Relaxed structures from a DFT study of an adlayer of C2H5 on Al/Rh-terminated RhAl(110)

They can include metastable forms and reference structures, such as a clean host or a free molecule. Learned potentials proposed many of the starting structures, and made any amorphous part.

A slab (Al32C16H40Rh32), relaxed in rev-vdW-DF2 with the first 32 atoms held:
120
Lattice="10.3569 0 0 -3.4523 9.7646 0 0 0 25" pbc="T T F"
Rh 0.863 1.221 6
Al 3.452 1.221 6
Rh 6.042 1.221 6
Al 8.631 1.221 6
Al 0 3.662 6
Rh 2.589 3.662 6
Al 5.178 3.662 6
Rh 7.768 3.662 6
Rh -0.863 6.103 6
Al 1.726 6.103 6
Rh 4.315 6.103 6
Al 6.905 6.103 6
Al -1.726 8.544 6
Rh 0.863 8.544 6
Al 3.452 8.544 6
Rh 6.042 8.544 6
Al 0 0 8.114
Rh 2.589 0 8.114
Al 5.178 0 8.114
Rh 7.768 0 8.114
Rh -0.863 2.441 8.114
Al 1.726 2.441 8.114
Rh 4.315 2.441 8.114
Al 6.905 2.441 8.114
Al -1.726 4.882 8.114
Rh 0.863 4.882 8.114
Al 3.452 4.882 8.114
Rh 6.042 4.882 8.114
Rh -2.589 7.324 8.114
Al 0 7.324 8.114
Rh 2.589 7.324 8.114
Al 5.179 7.324 8.114
Rh 0.877 1.209 10.172
Al 3.454 1.215 10.223
Rh 6.05 1.214 10.165
Rh 2.575 3.67 10.172
Al 5.183 3.655 10.21
Rh 7.788 3.667 10.187
Rh 4.307 6.106 10.176
Rh 0.864 8.539 10.176
Rh 6.012 8.56 10.207
Al 8.629 1.221 10.254
Al -0.004 3.687 10.304
Rh -0.871 6.093 10.261
Al 1.718 6.099 10.28
Al 6.926 6.094 10.307
Al -1.728 8.535 10.289
Al 3.45 8.549 10.268
Rh 4.313 2.431 12.164
Al 0.033 0.002 12.325
Rh 7.754 0.027 12.317
Rh -0.803 2.4 12.34
Al 1.737 2.42 12.33
Al 6.963 2.46 12.295
Rh 6.02 4.798 12.32
Al 3.455 4.896 12.334
Al -0.001 7.324 12.331
Al 5.169 7.296 12.319
Al 1.739 9.745 12.316
Rh 2.649 0.02 12.378
Rh 0.917 4.879 12.372
Rh 2.609 7.319 12.364
Rh 7.742 7.342 12.363
Al 8.571 4.851 12.988
H 5.652 0.708 14.206
C 6.755 0.866 14.15
H 6.732 1.985 14.192
H 6.37 9.135 14.202
H 2.174 3.054 14.272
C 2.061 4.165 14.284
H 3.146 4.443 14.275
H 5.557 7.659 14.265
C 6.607 8.047 14.268
C -0.794 2.517 14.503
C 5.729 4.938 14.476
C 2.129 7.577 14.491
H -0.402 3.522 14.62
H 4.947 5.687 14.626
C -0.702 9.521 14.559
H 1.213 6.996 14.675
H 1.841 8.618 14.679
H -1.78 9.525 14.716
H 8.513 2.566 14.812
H 6.663 5.421 14.76
H -0.243 5.573 14.764
H -1.648 6.567 14.768
H -0.375 8.493 14.774
C -1.339 5.515 14.878
H 4.719 3.053 15.016
H 1.057 1.661 15.267
H 10.036 0.574 15.43
C -0.023 1.622 15.448
H 3.147 1.748 15.407
C 5.462 3.763 15.406
H 4.112 7.714 15.409
C 7.306 0.459 15.531
H 3.402 6.105 15.496
C 3.17 7.172 15.52
H 4.755 9.609 15.47
H 4.484 0.62 15.621
C 3.389 0.69 15.575
H 6.379 3.194 15.617
C 1.629 4.471 15.729
C 7.033 7.823 15.73
H 1.375 5.518 15.91
H -2.276 8.069 15.934
H 0.772 3.868 16.033
H 7.552 1.343 16.138
H 6.854 6.793 16.05
H 3.105 9.654 16.096
C -1.668 5.024 16.292
H 5.093 4.123 16.387
H 2.457 4.213 16.415
H 6.419 8.463 16.391
H -0.182 1.956 16.495
H -1.26 4.026 16.5
H 7.609 4.957 16.488
H 2.799 7.385 16.544
H 3.023 0.433 16.59
H -1.249 5.707 17.054

A slab (Al32C18H45Rh32), relaxed in rev-vdW-DF2 with the first 32 atoms held:
127
Lattice="10.3569 0 0 -3.4523 9.7646 0 0 0 25" pbc="T T F"
Rh 0.863 1.221 6
Al 3.452 1.221 6
Rh 6.042 1.221 6
Al 8.631 1.221 6
Al 0 3.662 6
Rh 2.589 3.662 6
Al 5.178 3.662 6
Rh 7.768 3.662 6
Rh -0.863 6.103 6
Al 1.726 6.103 6
Rh 4.315 6.103 6
Al 6.905 6.103 6
Al -1.726 8.544 6
Rh 0.863 8.544 6
Al 3.452 8.544 6
Rh 6.042 8.544 6
Al 0 0 8.114
Rh 2.589 0 8.114
Al 5.178 0 8.114
Rh 7.768 0 8.114
Rh -0.863 2.441 8.114
Al 1.726 2.441 8.114
Rh 4.315 2.441 8.114
Al 6.905 2.441 8.114
Al -1.726 4.882 8.114
Rh 0.863 4.882 8.114
Al 3.452 4.882 8.114
Rh 6.042 4.882 8.114
Rh -2.589 7.324 8.114
Al 0 7.324 8.114
Rh 2.589 7.324 8.114
Al 5.179 7.324 8.114
Rh 2.606 3.651 10.137
Rh 0.877 1.158 10.235
Rh 5.996 1.256 10.21
Al -0.006 3.648 10.167
Rh 7.768 3.658 10.164
Rh -0.894 6.135 10.16
Al 1.722 6.109 10.167
Rh 4.361 6.117 10.244
Rh 0.849 8.546 10.164
Al 3.458 1.224 10.252
Al 8.64 1.207 10.267
Al 5.183 3.681 10.274
Al 6.894 6.117 10.325
Al 3.467 8.542 10.266
Rh 6.069 8.529 10.35
Al -1.724 8.562 10.331
Rh 0.838 4.886 12.092
Al 1.698 2.451 12.217
Rh 7.675 0.085 12.344
Al 6.956 2.455 12.323
Rh -0.813 2.583 12.277
Al 3.397 4.917 12.266
Al 8.615 4.882 12.255
Rh 2.491 7.202 12.253
Al 0.022 7.345 12.349
Al 1.767 9.712 12.28
Rh 2.786 0.127 12.385
Rh 4.201 2.617 12.385
Rh 6.05 4.758 12.414
Rh -2.447 7.247 12.415
Al 10.218 0.093 12.621
Al 4.992 7.368 12.603
H 2.613 4.429 14.094
H -0.553 5.791 14.131
H 5.264 0.171 14.207
C 4.178 0.44 14.218
H 4.252 1.543 14.23
H 0.77 3.844 14.195
H 1.623 0.445 14.307
C 0.12 2.947 14.284
H 7.607 3.006 14.279
C 6.591 3.449 14.344
C 3.52 3.805 14.256
H 8.15 5.269 14.296
C -1.58 6.183 14.258
C 1.515 7.239 14.265
H 0.52 7.733 14.325
H 5.903 2.588 14.363
H 4.327 4.529 14.438
H 6.146 5.878 14.437
H -2.199 8.539 14.351
C -2.693 9.52 14.434
C 7.97 0.191 14.521
H 0.818 2.125 14.492
C 5.621 6.843 14.473
H 2.192 8.058 14.536
H 8.682 1.017 14.573
H 6.439 7.562 14.585
H 5.092 9.054 14.71
H 0.843 5.394 15.293
C 1.55 6.224 15.4
H 2.474 2.332 15.516
H 2.541 5.792 15.521
C 3.751 0.048 15.642
H 6.397 1.265 15.644
C 3.254 3.097 15.583
C -0.676 3.184 15.571
H -1.198 4.143 15.555
C 7.005 0.354 15.685
C -1.652 6.767 15.674
C 4.765 6.877 15.745
H 3.964 7.621 15.723
H 8.931 2.412 15.783
C 6.495 4.04 15.757
H -1.055 7.676 15.785
H 2.867 9.273 15.828
H 2.716 0.303 15.863
H 7.173 4.878 15.943
H 0.438 8.75 15.86
C -3.179 9.664 15.89
H 4.158 2.628 15.988
H 5.486 4.379 16.008
H 4.295 5.91 15.952
H 7.681 7.007 15.98
H -0.098 0.903 16.116
H 6.374 8.964 16.146
H 2.917 3.837 16.333
H 4.373 0.589 16.373
H 0.015 3.208 16.436
H -1.253 6.036 16.401
H 1.306 6.725 16.358
H 6.756 3.254 16.487
H 7.599 0.415 16.621
H 5.393 7.096 16.629
H -2.359 9.455 16.6

A slab (Al32C18H45Rh32), relaxed in rev-vdW-DF2 with the first 32 atoms held:
127
Lattice="10.3569 0 0 -3.4523 9.7646 0 0 0 25" pbc="T T F"
Rh 0.863 1.221 6
Al 3.452 1.221 6
Rh 6.042 1.221 6
Al 8.631 1.221 6
Al 0 3.662 6
Rh 2.589 3.662 6
Al 5.178 3.662 6
Rh 7.768 3.662 6
Rh -0.863 6.103 6
Al 1.726 6.103 6
Rh 4.315 6.103 6
Al 6.905 6.103 6
Al -1.726 8.544 6
Rh 0.863 8.544 6
Al 3.452 8.544 6
Rh 6.042 8.544 6
Al 0 0 8.114
Rh 2.589 0 8.114
Al 5.178 0 8.114
Rh 7.768 0 8.114
Rh -0.863 2.441 8.114
Al 1.726 2.441 8.114
Rh 4.315 2.441 8.114
Al 6.905 2.441 8.114
Al -1.726 4.882 8.114
Rh 0.863 4.882 8.114
Al 3.452 4.882 8.114
Rh 6.042 4.882 8.114
Rh -2.589 7.324 8.114
Al 0 7.324 8.114
Rh 2.589 7.324 8.114
Al 5.179 7.324 8.114
Rh 0.882 1.213 10.212
Rh 6.011 1.214 10.179
Al 8.648 1.208 10.208
Al 5.169 3.642 10.207
Al -0.014 3.685 10.225
Rh 2.622 3.656 10.201
Rh 7.77 3.665 10.154
Rh -0.833 6.09 10.194
Rh 4.289 6.136 10.207
Al 6.92 6.114 10.219
Al -1.713 8.521 10.231
Rh 0.872 8.539 10.189
Rh 6.024 8.537 10.243
Al 3.46 1.227 10.258
Al 1.68 6.118 10.293
Al 3.451 8.531 10.288
Rh 6.073 4.833 12.117
Al 6.94 2.428 12.222
Rh 9.476 2.459 12.155
Rh -2.474 7.227 12.181
Rh -0.804 9.707 12.211
Al 5.178 0.013 12.313
Rh 7.807 0.092 12.293
Al 1.721 2.516 12.315
Rh 0.741 4.827 12.311
Al 3.399 4.931 12.264
Rh 2.557 7.324 12.384
Al -3.428 9.708 12.446
Rh 4.34 2.493 12.479
Al 5.124 7.34 12.706
Al 8.583 4.832 12.934
Al 0.041 7.347 13.105
H 2.126 0.405 14.022
H 5.489 4.519 14.019
H 5.703 0.345 14.111
H 3.842 5.012 14.148
C 1.002 0.417 14.196
C 4.979 1.199 14.191
H 0.775 1.496 14.18
C 4.467 4.083 14.153
H 2.244 3.043 14.25
C 1.403 3.774 14.279
H 6.984 7.714 14.322
C 8.312 0.533 14.433
H 9.023 1.372 14.365
H 1.946 4.711 14.429
H 5.706 1.935 14.537
H 7.06 3.526 14.514
H 6.498 6.065 14.473
C 6.082 7.082 14.513
C 2.589 7.648 14.566
H 3.521 8.211 14.647
H 5.476 9.411 14.596
H 8.742 3.237 14.75
C 8 4.054 14.765
H 1.781 8.356 14.791
H -0.258 5.958 14.992
H -1.643 6.976 14.962
C -0.544 7.024 15.052
H 0.137 9.592 15.124
C 4.017 0.821 15.301
H 3.182 1.521 15.404
H 0.002 2.601 15.554
C 0.641 3.493 15.57
H 3.377 5.87 15.552
C -2.611 9.736 15.647
C 7.52 0.763 15.723
C 4.439 3.725 15.652
H 1.627 6.044 15.72
C 2.569 6.592 15.651
H 7.101 1.773 15.801
H -2.495 8.658 15.767
H 6.714 0.038 15.904
H 5.16 2.951 15.931
H 0.01 4.336 15.866
H 10.209 0.244 16.032
H 3.446 3.416 15.999
C 5.655 7.323 15.974
H 5.096 8.25 16.137
H 4.721 4.611 16.239
C 7.862 4.576 16.196
H 1.582 0.459 16.302
H 4.539 0.786 16.274
H 6.947 5.166 16.328
H 5.023 6.509 16.34
H 1.366 3.339 16.393
H -1.664 5.221 16.505
C -0.194 7.54 16.462
H 0.779 8.037 16.539
H 8.218 0.664 16.579
H 2.722 7.075 16.635
H 6.534 7.354 16.64
H -0.935 8.255 16.834
H 7.811 3.741 16.92
H -0.175 6.709 17.19

A slab (Al32C18H45Rh32), relaxed in rev-vdW-DF2 with the first 32 atoms held:
127
Lattice="10.3569 0 0 -3.4523 9.7646 0 0 0 25" pbc="T T F"
Rh 0.863 1.221 6
Al 3.452 1.221 6
Rh 6.042 1.221 6
Al 8.631 1.221 6
Al 0 3.662 6
Rh 2.589 3.662 6
Al 5.178 3.662 6
Rh 7.768 3.662 6
Rh -0.863 6.103 6
Al 1.726 6.103 6
Rh 4.315 6.103 6
Al 6.905 6.103 6
Al -1.726 8.544 6
Rh 0.863 8.544 6
Al 3.452 8.544 6
Rh 6.042 8.544 6
Al 0 0 8.114
Rh 2.589 0 8.114
Al 5.178 0 8.114
Rh 7.768 0 8.114
Rh -0.863 2.441 8.114
Al 1.726 2.441 8.114
Rh 4.315 2.441 8.114
Al 6.905 2.441 8.114
Al -1.726 4.882 8.114
Rh 0.863 4.882 8.114
Al 3.452 4.882 8.114
Rh 6.042 4.882 8.114
Rh -2.589 7.324 8.114
Al 0 7.324 8.114
Rh 2.589 7.324 8.114
Al 5.179 7.324 8.114
Rh 0.856 1.22 10.157
Al 3.453 1.202 10.225
Rh 6.035 1.207 10.194
Al 8.635 1.224 10.186
Rh 2.579 3.669 10.162
Al 5.191 3.672 10.203
Rh 7.782 3.695 10.189
Rh 4.317 6.084 10.168
Al 3.44 8.545 10.207
Rh 6.074 8.519 10.16
Al -0.022 3.69 10.272
Rh -0.862 6.104 10.277
Al 1.71 6.139 10.291
Al 6.927 6.083 10.288
Al -1.7 8.537 10.295
Rh 0.838 8.544 10.28
Rh 4.279 2.509 12.139
Rh 4.367 9.763 12.131
Al 6.918 2.462 12.228
Rh 2.593 0.152 12.333
Rh 9.404 2.362 12.255
Al 1.664 2.47 12.273
Rh 5.93 4.819 12.35
Rh 0.9 4.916 12.309
Al 5.177 7.249 12.297
Rh 2.674 7.493 12.284
Al 0.018 0.011 12.365
Al 3.376 4.919 12.379
Rh 7.683 7.358 12.358
Al 5.182 0.117 12.647
Al -0.081 7.327 12.827
Al 8.526 4.827 12.994
H 4.568 8.705 14.089
C 2.55 1.431 14.241
C 9.823 1.407 14.22
H 3.619 1.709 14.222
H 6.391 1.931 14.23
H 2.061 2.434 14.194
H 4.847 6.99 14.248
C 4.014 7.737 14.174
H 0.112 0.503 14.318
C 2.023 5.062 14.31
H 3.071 5.444 14.302
H 6.756 0.279 14.422
C 5.891 0.961 14.429
H 0.194 2.201 14.426
H 4.912 3.377 14.429
C 5.625 4.215 14.488
H 1.479 5.992 14.489
C 7.613 7.163 14.511
H 7.102 6.208 14.613
H 1.435 8.138 14.587
H -0.114 8.892 14.631
H 6.6 3.764 14.708
C 0.37 7.91 14.749
H -1.7 6.994 14.769
H -0.68 3.683 14.868
C -1.25 4.61 14.951
H -0.475 5.391 14.951
H 6.018 8.455 15.312
C 8.864 1.353 15.403
H 8.126 2.159 15.378
H 8.32 0.405 15.475
C 7.044 8.14 15.515
H 1.076 3.558 15.647
C 1.968 4.189 15.566
C 3.442 7.745 15.599
H -2.698 9.032 15.614
C 2.226 1.01 15.691
H 2.856 3.554 15.66
C 5.228 5.037 15.709
H 4.187 5.362 15.7
H 2.792 6.891 15.811
H 2.863 8.648 15.804
H 1.166 1.116 15.937
C 5.378 1.084 15.865
H 5.845 5.923 15.886
H -0.918 9.755 15.935
H 4.784 1.998 16.003
H 4.755 0.236 16.168
C 0.181 7.426 16.191
H 9.43 1.461 16.348
C 8.432 4.631 16.326
H 4.267 7.715 16.332
H 2.762 1.666 16.392
H 7.66 3.858 16.45
H 0.56 6.41 16.368
H 1.962 4.838 16.462
H -0.873 7.421 16.501
H 7.032 7.667 16.52
H 6.223 1.154 16.575
H 5.343 4.401 16.609
H 7.961 5.595 16.556
H 0.715 8.083 16.903
H -1.173 4.449 17.117

A slab (Al32C18H45Rh32), relaxed in rev-vdW-DF2 with the first 32 atoms held:
127
Lattice="10.3569 0 0 -3.4523 9.7646 0 0 0 25" pbc="T T F"
Rh 0.863 1.221 6
Al 3.452 1.221 6
Rh 6.042 1.221 6
Al 8.631 1.221 6
Al 0 3.662 6
Rh 2.589 3.662 6
Al 5.178 3.662 6
Rh 7.768 3.662 6
Rh -0.863 6.103 6
Al 1.726 6.103 6
Rh 4.315 6.103 6
Al 6.905 6.103 6
Al -1.726 8.544 6
Rh 0.863 8.544 6
Al 3.452 8.544 6
Rh 6.042 8.544 6
Al 0 0 8.114
Rh 2.589 0 8.114
Al 5.178 0 8.114
Rh 7.768 0 8.114
Rh -0.863 2.441 8.114
Al 1.726 2.441 8.114
Rh 4.315 2.441 8.114
Al 6.905 2.441 8.114
Al -1.726 4.882 8.114
Rh 0.863 4.882 8.114
Al 3.452 4.882 8.114
Rh 6.042 4.882 8.114
Rh -2.589 7.324 8.114
Al 0 7.324 8.114
Rh 2.589 7.324 8.114
Al 5.179 7.324 8.114
Rh -0.873 6.122 10.138
Rh 0.874 1.169 10.211
Rh 6 1.246 10.219
Al -0.008 3.646 10.164
Rh 7.757 3.647 10.172
Rh 2.592 3.653 10.162
Al 1.726 6.104 10.192
Rh 4.341 6.114 10.242
Rh 0.878 8.542 10.155
Al 3.457 1.226 10.251
Al 8.646 1.219 10.287
Al 5.173 3.678 10.27
Al 6.878 6.136 10.299
Al 3.471 8.541 10.291
Rh 6.032 8.55 10.301
Al -1.744 8.561 10.289
Rh 0.785 4.897 12.134
Al 1.694 2.41 12.246
Al 8.578 4.978 12.224
Rh 2.691 0.098 12.323
Rh -0.811 2.626 12.256
Rh 6.041 4.824 12.34
Al 3.392 4.921 12.298
Rh 2.474 7.241 12.309
Rh -2.553 7.362 12.333
Al -0.037 7.364 12.283
Al 1.729 9.718 12.321
Rh 7.695 0.109 12.367
Al 6.87 2.476 12.399
Rh 4.246 2.592 12.388
Al 5.016 7.386 12.792
Al 10.272 0.095 12.881
C 0.421 3.319 14.036
H 0.869 4.37 13.99
H -0.901 5.704 14.123
H 5.024 0.051 14.205
C 3.924 0.277 14.223
H 1.336 2.72 14.231
H 7.684 2.892 14.192
H 2.931 4.489 14.214
C -1.379 6.699 14.239
H 3.969 1.369 14.3
C 3.727 3.716 14.32
C 7.086 3.834 14.273
H 7.907 4.562 14.308
H -0.469 7.345 14.281
C 7.905 0.304 14.534
H 4.63 4.301 14.513
H 6.137 6.019 14.52
C 2.214 7.255 14.489
H 8.596 1.147 14.615
H 1.586 8.13 14.612
C 5.608 6.966 14.697
H 3.229 7.56 14.742
H -2.134 9.079 14.711
C 0.596 0.133 14.822
H 1.24 1.022 14.765
H 6.435 7.688 14.752
H 5.032 9.186 14.808
H 6.092 1.258 15.328
H 0.707 5.887 15.324
C -0.303 3.331 15.39
H 9.355 2.496 15.505
H -0.876 4.255 15.532
C 1.722 6.25 15.515
C 6.82 0.478 15.576
H 2.436 2.411 15.59
C 3.356 3.005 15.633
H 2.362 5.373 15.638
C 0.079 9.524 15.621
C 6.505 3.802 15.687
C -1.889 6.711 15.691
H -0.142 8.455 15.681
H 5.815 2.975 15.839
H 2.819 9.313 15.763
H 7.694 5.96 15.862
H 2.664 0.292 16.011
H 4.14 2.326 15.986
H 5.985 4.72 15.975
H -2.295 7.673 16.009
H 4.213 6.055 16.136
C 4.933 6.882 16.07
C 0.019 0.063 16.243
H 0.422 3.275 16.221
H 0.909 9.712 16.324
H 7.33 3.657 16.408
H 3.22 3.758 16.431
H -1.052 6.477 16.375
H 4.397 7.798 16.356
H 6.379 8.897 16.441
H 7.284 0.766 16.541
H 9.69 0.882 16.487
H 1.697 6.744 16.507
H 5.691 6.706 16.859
H 0.836 0.109 16.991

A slab (Al32C20H50Rh32), relaxed in rev-vdW-DF2 with the first 32 atoms held:
134
Lattice="10.3569 0 0 -3.4523 9.7646 0 0 0 25" pbc="T T F"
Rh 0.863 1.221 6
Al 3.452 1.221 6
Rh 6.042 1.221 6
Al 8.631 1.221 6
Al 0 3.662 6
Rh 2.589 3.662 6
Al 5.178 3.662 6
Rh 7.768 3.662 6
Rh -0.863 6.103 6
Al 1.726 6.103 6
Rh 4.315 6.103 6
Al 6.905 6.103 6
Al -1.726 8.544 6
Rh 0.863 8.544 6
Al 3.452 8.544 6
Rh 6.042 8.544 6
Al 0 0 8.114
Rh 2.589 0 8.114
Al 5.178 0 8.114
Rh 7.768 0 8.114
Rh -0.863 2.441 8.114
Al 1.726 2.441 8.114
Rh 4.315 2.441 8.114
Al 6.905 2.441 8.114
Al -1.726 4.882 8.114
Rh 0.863 4.882 8.114
Al 3.452 4.882 8.114
Rh 6.042 4.882 8.114
Rh -2.589 7.324 8.114
Al 0 7.324 8.114
Rh 2.589 7.324 8.114
Al 5.179 7.324 8.114
Rh 0.858 8.537 10.134
Rh 0.849 1.22 10.215
Al 3.468 1.209 10.204
Rh 6.045 1.233 10.158
Rh 2.609 3.643 10.163
Rh 7.805 3.641 10.235
Al 5.186 3.676 10.243
Rh -0.865 6.105 10.21
Al 1.706 6.104 10.223
Rh 4.322 6.101 10.214
Al -1.734 8.503 10.244
Al 3.465 8.578 10.234
Al 8.647 1.258 10.323
Al 0.022 3.671 10.31
Al 6.893 6.131 10.279
Rh 5.977 8.573 10.253
Rh 2.469 7.434 12.137
Rh -0.81 9.728 12.218
Al 0.015 0.003 12.333
Al 5.153 0.032 12.288
Al 1.792 2.413 12.267
Rh 4.333 2.41 12.295
Al 6.851 2.463 12.317
Al -1.709 4.938 12.263
Rh 6.05 4.896 12.334
Rh 0.98 4.953 12.304
Rh -2.575 7.384 12.332
Rh 7.777 0.194 12.413
Al 3.453 4.843 12.355
Al 5.141 7.229 12.521
Rh -0.672 2.562 12.615
Al -0.068 7.344 13.052
H 2.902 7.621 13.972
H 1.811 2.086 14.131
H -1.423 4.903 14.103
H 7.697 3.688 14.161
C 4.005 7.738 14.173
H 4.056 8.835 14.223
C 0.736 2.318 14.325
C 8.779 3.808 14.258
H 3.43 5.302 14.291
C 7.077 8.438 14.31
H 5.987 8.513 14.288
H -2.948 9.497 14.26
C -0.297 9.585 14.305
H 4.837 3.666 14.434
C 2.321 5.175 14.372
H 1.978 6.206 14.426
H 5.26 0.349 14.454
C 7.508 1.217 14.46
H 8.435 1.776 14.49
H 6.689 1.968 14.465
C 4.19 2.797 14.482
H 3.178 3.179 14.454
C 6.329 5.437 14.493
H 7.361 5.784 14.483
H 2.832 0.824 14.568
H 0.759 3.373 14.555
H 5.767 6.359 14.595
H 1.476 8.372 14.636
H 0.06 5.631 14.839
H -0.98 8.876 14.762
C 1.091 9.372 14.848
H -1.371 6.59 15.008
C -0.274 6.662 14.993
C 0.491 1.509 15.612
C 4.119 7.26 15.635
H 1.185 0.672 15.703
H 9.835 1.115 15.712
H 4.171 6.18 15.743
C 7.45 0.512 15.818
H 6.491 3.644 15.815
C -1.296 3.76 15.765
C 2.122 4.603 15.792
C 6.109 4.672 15.796
C 7.399 8.078 15.776
C 4.35 2.187 15.878
H 2.197 3.522 15.914
H 1.126 9.477 15.941
H -0.248 3.843 16.039
H 7.22 7.027 16.017
H 3.14 9.624 15.989
H 4.898 9.679 16.001
H 3.581 1.453 16.147
H 5.331 1.757 16.097
H 5.059 4.623 16.095
H 5.013 7.661 16.122
H -1.94 8.319 16.085
H 8.656 2.858 16.233
H 8.559 4.621 16.228
H 1.162 4.913 16.207
H 3.254 7.6 16.227
C 0.179 7.077 16.395
H 6.746 8.674 16.436
H 0.679 2.146 16.49
H 2.878 5.035 16.47
H 1.273 7.092 16.507
H 7.422 1.287 16.609
H 4.221 3.007 16.605
H 6.621 5.214 16.617
H -0.176 8.073 16.696
H -0.21 6.373 17.155

A slab (Al32C20H50Rh32), relaxed in rev-vdW-DF2 with the first 32 atoms held:
134
Lattice="10.3569 0 0 -3.4523 9.7646 0 0 0 25" pbc="T T F"
Rh 0.863 1.221 6
Al 3.452 1.221 6
Rh 6.042 1.221 6
Al 8.631 1.221 6
Al 0 3.662 6
Rh 2.589 3.662 6
Al 5.178 3.662 6
Rh 7.768 3.662 6
Rh -0.863 6.103 6
Al 1.726 6.103 6
Rh 4.315 6.103 6
Al 6.905 6.103 6
Al -1.726 8.544 6
Rh 0.863 8.544 6
Al 3.452 8.544 6
Rh 6.042 8.544 6
Al 0 0 8.114
Rh 2.589 0 8.114
Al 5.178 0 8.114
Rh 7.768 0 8.114
Rh -0.863 2.441 8.114
Al 1.726 2.441 8.114
Rh 4.315 2.441 8.114
Al 6.905 2.441 8.114
Al -1.726 4.882 8.114
Rh 0.863 4.882 8.114
Al 3.452 4.882 8.114
Rh 6.042 4.882 8.114
Rh -2.589 7.324 8.114
Al 0 7.324 8.114
Rh 2.589 7.324 8.114
Al 5.179 7.324 8.114
Rh 7.744 3.662 10.149
Rh 0.857 1.221 10.198
Rh 6.019 1.216 10.197
Al 8.626 1.248 10.218
Rh 2.618 3.641 10.159
Al 5.181 3.643 10.226
Al 0.001 3.678 10.236
Rh -0.862 6.106 10.213
Rh 4.335 6.084 10.168
Al 6.928 6.135 10.236
Rh 6.011 8.55 10.179
Al 3.47 1.207 10.294
Al 1.724 6.136 10.265
Al -1.708 8.534 10.326
Rh 0.839 8.553 10.294
Al 3.432 8.55 10.266
Rh 7.841 0.104 12.258
Rh -0.84 2.507 12.281
Al 1.766 2.492 12.285
Rh 0.93 4.907 12.262
Al 3.447 4.863 12.29
Rh 6.114 4.895 12.254
Al 8.625 4.88 12.304
Rh 2.637 7.341 12.31
Al 5.144 7.302 12.346
Al 6.88 9.739 12.318
Rh 2.512 0.122 12.401
Rh 4.392 2.493 12.352
Al 6.922 2.453 12.37
Rh 7.749 7.348 12.359
Al 1.742 9.737 12.478
Al -0.075 7.119 13.124
H 0.36 1.164 14.137
C 7.338 0.929 14.239
C 1.46 1.215 14.217
H 1.551 2.33 14.206
H -0.01 3.948 14.227
H 3.156 4.917 14.237
H 7.362 2.037 14.348
C -0.987 3.476 14.312
H 8.661 4.329 14.275
C 2.044 4.918 14.289
C 6.051 5.36 14.329
C 3.815 7.436 14.327
H 4.888 7.73 14.301
H 3.331 8.41 14.339
H -0.172 9.039 14.267
C 0.838 9.51 14.335
H 6.29 0.692 14.432
H 4.972 5.384 14.449
H 1.845 5.979 14.408
H 6.383 6.384 14.382
H 6.729 9.188 14.354
H 4.058 0.789 14.509
C 7.337 8.274 14.456
C 4.333 2.8 14.622
H 4.562 3.853 14.621
H -1.991 8.599 14.558
H 3.252 2.709 14.676
H -1.605 6.441 14.811
H -0.142 5.556 14.958
C -0.543 6.564 15.069
H 9.21 0.743 15.342
H 6.749 3.542 15.317
C 8.174 0.411 15.399
C 6.684 4.615 15.474
H 1.519 7.837 15.505
H 4.731 9.093 15.451
H 1.376 3.245 15.649
C 1.451 8.915 15.59
C 1.825 0.846 15.671
C 1.772 4.258 15.657
H 7.687 4.986 15.699
C 3.647 6.825 15.737
C 9.266 3.038 15.78
C 6.918 7.76 15.844
H 2.443 9.31 15.827
H -1.097 9.665 15.796
C 4.883 2.243 15.948
H 4.273 5.951 15.945
H 5.944 1.977 15.965
H 2.627 6.541 15.989
H 5.862 7.514 15.953
H -0.33 2.307 16.069
H 8.295 2.657 16.094
H 2.433 1.619 16.151
H 2.702 4.226 16.245
H 1.056 4.853 16.236
H 7.48 6.89 16.183
H 0.903 0.76 16.266
H 4.341 1.374 16.324
H 7.77 0.763 16.368
H -0.903 3.933 16.399
H 6.09 4.77 16.397
H 3.922 7.594 16.483
H 0.822 9.135 16.466
C -0.465 6.9 16.561
H 7.121 8.566 16.573
H 4.761 3.033 16.713
H -0.84 7.901 16.814
H 0.552 6.826 16.973
H -1.083 6.186 17.141
